Relaxed structures: Pnma Cd2GeAs4(100) on R-3m Bi2Se3(0001)

1 cell of Cd2GeAs4(100) on 6 of Bi2Se3(0001), with [010] along [10-10]; the film is strained by −2.3% and −3.1% in the plane and +2.9% along its normal. The learned potential PET-MAD placed the film on the substrate, for up to three pairs of terminations. DFT then relaxed up to 6 Å on each side of the interface, with the rest of the substrate held and the rest of the film rigid, and the same atoms of each slab alone.

The interface (56 As, 36 Bi, 28 Cd, 14 Ge and 54 Se atoms), relaxed in r2SCAN+rVV10:
188
Lattice="0 7.1838 0 -12.4427 0 0 0 0 67.2" pbc="T T F"
Se -12.434 0.007 7.077
Se -8.287 0.007 7.077
Se -4.139 0.007 7.077
Se -10.361 3.599 7.077
Se -6.213 3.599 7.077
Se -2.066 3.599 7.077
Bi -10.363 1.204 8.616
Bi -6.215 1.204 8.616
Bi -2.067 1.204 8.616
Bi -12.436 4.795 8.616
Bi -8.289 4.795 8.616
Bi -4.141 4.795 8.616
Se -12.438 2.398 10.552
Se -8.29 2.398 10.552
Se -4.143 2.398 10.552
Se -10.364 5.99 10.552
Se -6.216 5.99 10.552
Se -2.069 5.99 10.552
Bi -8.295 0 12.472
Bi -4.148 0 12.472
Bi 0 0 12.472
Bi -10.369 3.592 12.472
Bi -6.221 3.592 12.472
Bi -2.074 3.592 12.472
Se -10.369 1.197 14.03
Se -6.221 1.197 14.03
Se -2.074 1.197 14.03
Se -8.295 4.789 14.03
Se -4.148 4.789 14.03
Se 0 4.789 14.03
Se -8.295 2.395 16.777
Se -4.148 2.395 16.777
Se 0 2.395 16.777
Se -10.369 5.986 16.777
Se -6.221 5.986 16.777
Se -2.074 5.986 16.777
Bi -8.295 0 18.336
Bi -4.148 0 18.336
Bi 0 0 18.336
Bi -10.369 3.592 18.336
Bi -6.221 3.592 18.336
Bi -2.074 3.592 18.336
Se -10.369 1.197 20.271
Se -6.221 1.197 20.271
Se -2.074 1.197 20.271
Se -8.295 4.789 20.271
Se -4.148 4.789 20.271
Se 0 4.789 20.271
Bi -8.295 2.395 22.207
Bi -4.148 2.395 22.207
Bi 0 2.395 22.207
Bi -10.369 5.986 22.207
Bi -6.221 5.986 22.207
Bi -2.074 5.986 22.207
Se -8.295 0 23.765
Se -4.148 0 23.765
Se 0 0 23.765
Se -10.369 3.592 23.765
Se -6.221 3.592 23.765
Se -2.074 3.592 23.765
Se -10.369 1.197 26.512
Se -6.221 1.197 26.512
Se -2.074 1.197 26.512
Se -8.295 4.789 26.512
Se -4.148 4.789 26.512
Se 0 4.789 26.512
Bi -8.295 2.395 28.071
Bi -4.148 2.395 28.071
Bi 0 2.395 28.071
Bi -10.369 5.986 28.071
Bi -6.221 5.986 28.071
Bi -2.074 5.986 28.071
Se -8.287 0.013 30.011
Se -0.002 7.136 29.977
Se -4.103 7.168 30.038
Se -10.377 3.649 30.06
Se -6.2 3.553 30.053
Se -2.114 3.575 30.069
Bi -10.322 1.154 31.885
Bi -6.237 1.159 31.938
Bi -2.062 1.252 31.857
Bi -12.4 4.827 31.963
Bi -8.281 4.769 31.97
Bi -4.194 4.802 31.982
Se -8.305 2.361 33.43
Se -4.086 2.368 33.452
Se -10.367 5.996 33.477
Se -12.409 2.397 33.585
Se -2.113 5.98 33.645
Se -6.269 5.968 33.792
Cd -2.525 0.582 36.045
As -6.143 2.429 36.011
As -0.642 2.402 35.997
Cd -2.506 4.243 36.006
As -9.315 0.555 36.251
As -9.333 4.251 36.252
Ge -6.175 5.993 36.342
As -4.888 0.686 37.12
As -4.854 4.141 37.127
Ge -8.213 2.409 37.353
Cd -11.603 4.256 37.535
Cd -11.582 0.54 37.553
As -8.299 5.99 37.575
As -1.186 6.005 37.609
As -7.545 2.444 39.693
As -1.757 2.381 39.694
Cd -5.45 0.748 39.767
Cd -5.357 4.002 39.779
Ge -1.799 6.005 39.926
As -10.975 0.531 40.177
As -11.035 4.289 40.165
As -3.035 0.672 40.839
As -2.955 4.118 40.864
Ge -12.192 2.398 41.105
Cd -8.555 0.492 41.245
Cd -8.664 4.341 41.277
As -6.521 5.938 41.273
As -12.245 6.019 41.336
As -6.024 2.431 43.398
Cd -2.444 0.752 43.462
As -0.302 2.352 43.459
Cd -2.337 4.089 43.49
Ge -5.973 5.992 43.627
As -9.18 0.53 43.867
As -9.254 4.272 43.896
As -4.818 0.695 44.576
As -4.741 4.137 44.558
Ge -8.022 2.414 44.819
Cd -11.548 0.477 44.994
Cd -11.658 4.318 44.974
As -7.972 5.983 45.048
As -1.246 6.056 44.996
As -1.75 2.384 47.124
Cd -5.439 0.721 47.199
As -7.47 2.463 47.174
Cd -5.326 4.058 47.179
Ge -1.797 6.005 47.35
As -10.963 0.541 47.614
As -11.035 4.285 47.598
As -3.035 0.672 48.276
As -2.955 4.118 48.301
Ge -12.192 2.398 48.542
Cd -8.555 0.492 48.683
Cd -8.664 4.341 48.714
As -6.521 5.938 48.71
As -12.245 6.019 48.773
As -6.024 2.431 50.835
Cd -2.444 0.752 50.9
As -0.302 2.352 50.896
Cd -2.337 4.089 50.927
Ge -5.973 5.992 51.064
As -9.18 0.53 51.304
As -9.254 4.272 51.333
As -4.818 0.695 52.013
As -4.741 4.137 51.995
Ge -8.022 2.414 52.256
Cd -11.548 0.477 52.431
Cd -11.658 4.318 52.411
As -1.246 6.056 52.433
As -7.972 5.983 52.485
Cd -5.439 0.721 54.636
As -1.75 2.384 54.561
As -7.47 2.463 54.611
Cd -5.326 4.058 54.616
Ge -1.797 6.005 54.787
As -11.035 4.285 55.035
As -10.963 0.541 55.051
As -3.017 0.672 55.731
As -2.956 4.124 55.748
Ge -12.211 2.397 55.956
Cd -8.544 0.5 56.172
Cd -8.63 4.346 56.181
As -12.235 6.02 56.179
As -6.487 5.959 56.176
As -0.439 2.404 58.236
As -5.958 2.411 58.319
Cd -2.392 0.502 58.41
Cd -2.384 4.318 58.433
Ge -5.873 6 58.568
As -9.11 0.659 58.748
As -9.122 4.147 58.765
Cd -11.641 0.306 59.28
Cd -11.648 4.504 59.299
As -4.778 0.708 59.549
As -4.775 4.112 59.55
As -7.987 5.998 59.835
Ge -7.876 2.4 60.025
As -1.169 6.007 60.201

The strained slab of Pnma Cd2GeAs4(100) alone (56 As, 28 Cd and 14 Ge atoms), relaxed in r2SCAN+rVV10:
98
Lattice="0 7.1838 0 -12.4427 0 0 0 0 38.4" pbc="T T F"
As -0.399 2.403 6.901
Ge -6.095 5.991 7.047
As -6.036 2.405 7.223
As -9.204 0.503 7.623
As -9.209 4.31 7.62
Cd -2.392 0.938 7.891
Cd -2.38 3.887 7.877
As -4.948 0.564 8.354
As -4.935 4.241 8.351
Ge -8.108 2.408 8.62
Cd -11.667 4.024 8.736
Cd -11.659 0.798 8.755
As -8.184 5.997 8.929
As -1.143 6.006 8.879
Cd -5.434 0.735 10.978
As -7.504 2.446 10.973
As -1.761 2.382 10.964
Cd -5.34 4.024 10.986
Ge -1.782 6.007 11.174
As -10.973 0.531 11.401
As -11.03 4.296 11.392
As -3.025 0.675 12.088
As -2.945 4.121 12.113
Ge -12.181 2.401 12.354
Cd -8.545 0.494 12.495
Cd -8.654 4.343 12.526
As -6.511 5.941 12.522
As -12.234 6.021 12.585
As -6.014 2.434 14.647
Cd -2.434 0.755 14.711
As -0.292 2.354 14.708
Cd -2.327 4.092 14.739
Ge -5.963 5.995 14.876
As -9.17 0.533 15.116
As -9.243 4.275 15.145
As -4.808 0.698 15.825
As -4.731 4.14 15.807
Ge -8.012 2.417 16.068
Cd -11.538 0.479 16.243
Cd -11.647 4.321 16.223
As -1.236 6.059 16.245
As -7.962 5.985 16.297
Cd -5.429 0.723 18.448
As -1.74 2.387 18.373
As -7.46 2.466 18.423
Cd -5.315 4.061 18.428
Ge -1.787 6.007 18.599
As -11.025 4.288 18.847
As -10.952 0.543 18.863
As -3.025 0.675 19.525
As -2.945 4.121 19.55
Ge -12.181 2.401 19.791
Cd -8.545 0.494 19.932
Cd -8.654 4.343 19.963
As -6.511 5.941 19.959
As -12.234 6.021 20.022
Cd -2.434 0.755 22.148
As -6.014 2.434 22.084
As -0.292 2.354 22.145
Cd -2.327 4.092 22.176
Ge -5.963 5.995 22.313
As -9.17 0.533 22.554
As -9.243 4.275 22.582
As -4.731 4.14 23.244
As -4.808 0.698 23.262
Ge -8.012 2.417 23.505
Cd -11.538 0.479 23.68
Cd -11.647 4.321 23.66
As -7.962 5.985 23.734
As -1.236 6.059 23.682
As -1.74 2.387 25.81
Cd -5.429 0.723 25.885
As -7.46 2.466 25.86
Cd -5.315 4.061 25.865
Ge -1.787 6.007 26.036
As -10.952 0.543 26.3
As -11.025 4.288 26.284
As -3.007 0.674 26.98
As -2.946 4.127 26.997
Ge -12.201 2.399 27.205
Cd -8.534 0.503 27.421
Cd -8.62 4.349 27.43
As -12.225 6.023 27.429
As -6.477 5.962 27.426
As -0.429 2.407 29.485
As -5.948 2.413 29.568
Cd -2.381 0.505 29.66
Cd -2.373 4.32 29.682
Ge -5.863 6.002 29.817
As -9.1 0.662 29.997
As -9.112 4.15 30.014
Cd -11.63 0.309 30.529
Cd -11.638 4.506 30.548
As -4.768 0.71 30.798
As -4.764 4.115 30.799
As -7.977 6.001 31.084
Ge -7.866 2.403 31.274
As -1.158 6.01 31.45
